Relaxed point defects in HfTi2O6 (Pbcn)

Each is one defect in a periodic cell, named by the atoms that it adds and removes. Nearby atoms may have rearranged, and its site needn't be the most stable one. Unless it was free, the lattice is the bulk crystal's, which may come from another functional.

Ti in place of one O atom (Hf16O95Ti33, charge +5, atomic moments summing to 0.7 μB), loosely relaxed in r2SCAN:
144
Lattice="0 -10.6573 0 0 -5.3287 9.9613 -14.2119 0 0" pbc="T T T"
O -12.892 -7.531 0.026
O -12.962 -2.239 0.033
O -5.935 -8.448 0.427
O -1.14 -5.794 0.389
O -5.95 -3.124 0.371
O -1.166 -0.458 0.363
O -10.526 -0.64 0.632
O -10.504 -5.98 0.659
O -10.799 -3.282 0.652
O -10.814 -8.676 0.76
Ti -4.658 -9.713 0.942
Ti -2.384 -7.021 0.994
Ti -4.707 -4.365 0.984
Ti -2.396 -1.712 0.984
Ti -9.437 -9.812 1.263
Hf -0.059 -9.495 1.258
Hf -7.03 -6.74 1.267
Hf -0.005 -4.123 1.255
Hf -7.076 -1.504 1.265
Ti -9.448 -4.297 1.411
Ti -11.803 -6.99 1.486
Ti -11.833 -1.67 1.528
O -3.712 -11.34 1.814
O -3.376 -8.69 1.798
O -3.736 -6.021 1.812
O -3.392 -3.349 1.806
O -13.065 -11.095 2.2
O -13.061 -5.795 2.165
O -8.188 -3.182 2.183
O -5.924 -10.407 2.313
O -8.568 -11.204 2.42
O -8.363 -8.658 2.433
O -1.246 -7.615 2.443
O -5.918 -5.008 2.375
O -1.247 -2.287 2.417
O -12.999 -8.389 2.504
O -8.437 -5.788 2.481
O -12.996 -3.03 2.55
O -1.141 -4.871 2.836
O -5.929 -2.253 2.845
O -1.162 -10.222 2.856
O -5.982 -7.585 2.858
O -10.604 -4.539 3.069
O -10.734 -7.342 3.221
O -10.848 -1.883 3.177
Ti -4.673 -11.682 3.461
Ti -2.392 -8.982 3.479
Ti -4.7 -6.321 3.479
Ti -2.393 -3.65 3.461
Hf -0.049 -11.872 3.747
Hf -6.76 -9.307 3.742
Hf -0.044 -6.462 3.714
Hf -6.973 -3.84 3.762
Ti -9.462 -8.458 4.028
Ti -9.581 -5.739 4.006
Ti -9.424 -11.742 4.056
Ti -12.159 -8.912 4.054
Ti -11.922 -3.529 4.068
O -3.387 -12.686 4.295
O -3.797 -9.987 4.264
O -3.401 -7.346 4.3
O -3.735 -4.69 4.277
O -8.108 -12.759 4.703
O -13.19 -10.196 4.718
O -8.302 -7.281 4.718
O -13.112 -4.793 4.664
O -8.518 -10.004 4.75
O -5.95 -11.008 4.856
O -1.241 -8.415 4.93
O -5.945 -5.684 4.864
O -1.215 -3.057 4.891
O -12.954 -7.501 5.001
O -8.438 -4.65 4.97
O -12.959 -12.842 5.05
O -1.196 -11.135 5.341
O -1.155 -5.786 5.336
O -5.933 -8.434 5.372
O -5.877 -3.107 5.365
O -10.712 -8.681 5.507
O -10.493 -11.286 5.646
O -10.572 -5.893 5.651
O -10.783 -3.259 5.657
Ti -2.363 -7.041 5.944
Ti -2.38 -12.39 5.957
Ti -4.672 -9.708 5.99
Ti -4.665 -4.406 5.959
Hf -6.938 -12.192 6.338
Hf -0.113 -9.502 6.346
Hf -7.001 -6.799 6.319
Hf -0.036 -4.117 6.276
Ti -11.804 -12.315 6.546
Ti -11.835 -6.954 6.524
Ti -9.527 -4.26 6.62
Ti -9.525 -9.79 6.667
O -3.367 -14.032 6.786
O -3.739 -11.36 6.765
O -3.378 -8.691 6.8
O -3.725 -6.039 6.771
O -8.2 -8.562 7.118
O -8.148 -13.834 7.213
O -13.117 -11.163 7.175
O -13.099 -5.816 7.162
O -5.919 -5.04 7.348
O -1.193 -12.995 7.375
O -8.394 -11.177 7.428
O -5.908 -10.366 7.36
O -1.196 -7.672 7.39
O -8.449 -5.837 7.394
O -12.925 -13.77 7.521
O -12.915 -8.457 7.452
O -1.158 -4.913 7.834
O -5.854 -12.943 7.896
O -1.206 -10.272 7.876
O -5.919 -7.607 7.854
O -10.757 -12.708 8.15
O -10.79 -7.388 8.086
O -10.532 -10.044 8.183
O -10.504 -4.689 8.201
Ti -2.369 -14.31 8.445
Ti -4.684 -6.337 8.45
Ti -4.634 -11.631 8.47
Ti -2.401 -8.971 8.478
Hf -7.031 -9.213 8.726
Hf -6.941 -14.527 8.754
Hf -0.032 -11.89 8.758
Hf -0.046 -6.538 8.751
Ti -9.482 -6.39 8.902
Ti -11.85 -14.314 9.021
Ti -9.469 -11.715 9.026
Ti -11.877 -8.963 9.001
O -3.725 -15.333 9.248
O -3.352 -12.673 9.277
O -3.726 -10.01 9.281
O -3.381 -7.352 9.281
O -13.113 -15.506 9.645
O -13.111 -10.172 9.627
O -8.212 -7.526 9.619
O -8.219 -12.878 9.75
O -5.884 -5.712 9.838
O -8.302 -15.581 9.901
O -1.181 -13.693 9.872
O -5.89 -11.034 9.861
O -8.353 -10.236 9.939
O -1.212 -8.376 9.884

Ti in place of one O atom (Hf16O95Ti33, charge +7, atomic moments summing to 0.9 μB), loosely relaxed in r2SCAN:
144
Lattice="0 -10.6573 0 0 -5.3287 9.9613 -14.2119 0 0" pbc="T T T"
O -12.895 -7.523 0.013
O -5.929 -8.442 0.437
O -1.154 -5.773 0.404
O -5.933 -3.12 0.374
O -1.188 -0.425 0.388
O -10.787 -3.277 0.639
O -10.835 -8.675 0.73
O -10.515 -5.984 0.662
O -10.457 -0.634 0.66
Ti -4.664 -9.718 0.951
Ti -2.391 -7.019 0.998
Ti -4.686 -4.373 0.999
Ti -2.399 -1.697 1.01
Ti -9.406 -9.734 1.121
Hf -7.009 -1.555 1.24
Hf -0.072 -9.475 1.272
Hf -7.006 -6.725 1.258
Hf -0.025 -4.115 1.26
Ti -9.455 -4.299 1.398
Ti -11.834 -6.989 1.475
Ti -11.853 -1.669 1.509
O -3.732 -11.333 1.83
O -3.381 -8.687 1.798
O -3.743 -6.015 1.814
O -3.385 -3.338 1.813
O -13.063 -11.095 2.189
O -13.073 -5.797 2.171
O -8.207 -3.154 2.19
O -5.993 -10.446 2.305
O -8.721 -11.2 2.374
O -8.369 -8.763 2.441
O -1.241 -7.62 2.434
O -5.929 -5.013 2.363
O -1.231 -2.281 2.419
O -12.987 -8.39 2.517
O -8.447 -5.808 2.471
O -12.961 -3.033 2.516
O -1.157 -4.856 2.838
O -5.915 -2.275 2.849
O -1.163 -10.212 2.868
O -5.984 -7.586 2.857
O -10.622 -4.547 3.052
O -10.715 -7.453 3.197
O -10.837 -1.873 3.172
Ti -4.672 -11.691 3.477
Ti -2.4 -8.974 3.482
Ti -4.701 -6.317 3.483
Ti -2.401 -3.627 3.476
Hf -0.105 -6.42 3.706
Hf -0.056 -11.844 3.752
Hf -6.717 -9.299 3.761
Hf -6.958 -3.852 3.77
Ti -9.599 -5.727 3.991
Ti -12.221 -8.756 4.142
Ti -9.403 -8.452 4.063
Ti -11.93 -3.531 4.071
Ti -9.475 -11.838 4.174
O -3.829 -9.969 4.25
O -3.378 -12.675 4.307
O -3.399 -7.336 4.302
O -3.737 -4.683 4.274
O -8.081 -12.792 4.711
O -13.183 -10.134 4.712
O -8.533 -10.056 4.679
O -8.272 -7.288 4.706
O -13.133 -4.768 4.67
O -5.95 -11.01 4.862
O -1.245 -8.396 4.928
O -5.954 -5.676 4.856
O -1.2 -3.029 4.886
O -12.93 -12.804 5.023
O -13.012 -7.421 5.038
O -8.456 -4.659 4.952
O -1.181 -5.76 5.346
O -1.188 -11.116 5.351
O -10.7 -8.756 5.437
O -5.91 -8.426 5.389
O -5.863 -3.11 5.366
O -10.594 -5.931 5.615
O -10.748 -3.253 5.626
O -10.493 -11.306 5.673
Ti -2.366 -12.384 5.97
Ti -4.651 -9.708 6.004
Ti -2.365 -7.044 5.951
Ti -4.647 -4.405 5.96
Hf -6.901 -12.202 6.348
Hf -6.952 -6.804 6.331
Hf -0.08 -4.119 6.284
Hf -0.14 -9.497 6.359
Ti -11.842 -12.331 6.569
Ti -11.845 -6.922 6.59
Ti -9.518 -4.267 6.619
Ti -9.507 -9.825 6.696
O -3.356 -14.027 6.788
O -3.726 -11.349 6.768
O -3.367 -8.684 6.814
O -3.727 -6.037 6.772
O -8.193 -8.589 7.105
O -8.14 -13.854 7.218
O -13.128 -11.17 7.182
O -13.112 -5.805 7.198
O -5.908 -10.377 7.35
O -8.473 -5.884 7.339
O -5.921 -5.059 7.337
O -1.179 -13.002 7.377
O -8.395 -11.207 7.426
O -12.871 -8.486 7.41
O -1.175 -7.679 7.387
O -12.914 -13.79 7.488
O -1.18 -4.915 7.848
O -5.83 -12.942 7.899
O -1.216 -10.269 7.893
O -5.904 -7.615 7.867
O -10.773 -7.409 8.085
O -10.755 -12.729 8.15
O -10.529 -10.06 8.188
O -10.515 -4.719 8.19
Ti -2.379 -14.3 8.46
Ti -4.615 -11.615 8.472
Ti -2.397 -8.957 8.493
Ti -4.665 -6.34 8.453
Hf -6.889 -14.521 8.743
Hf -7.01 -9.23 8.729
Hf -0.065 -11.874 8.777
Hf -0.095 -6.516 8.783
Ti -9.44 -6.415 8.87
Ti -11.869 -14.331 8.992
Ti -9.479 -11.737 9.045
Ti -11.879 -8.966 8.993
O -3.742 -15.317 9.255
O -3.346 -12.664 9.279
O -3.721 -10.001 9.291
O -3.365 -7.339 9.295
O -13.121 -10.155 9.633
O -8.185 -7.547 9.604
O -13.126 -15.496 9.657
O -8.279 -15.597 9.809
O -8.249 -12.918 9.793
O -5.89 -11.018 9.845
O -5.875 -5.716 9.833
O -1.177 -13.669 9.871
O -8.351 -10.252 9.939
O -1.19 -8.335 9.883
O -12.932 -7.534 9.96
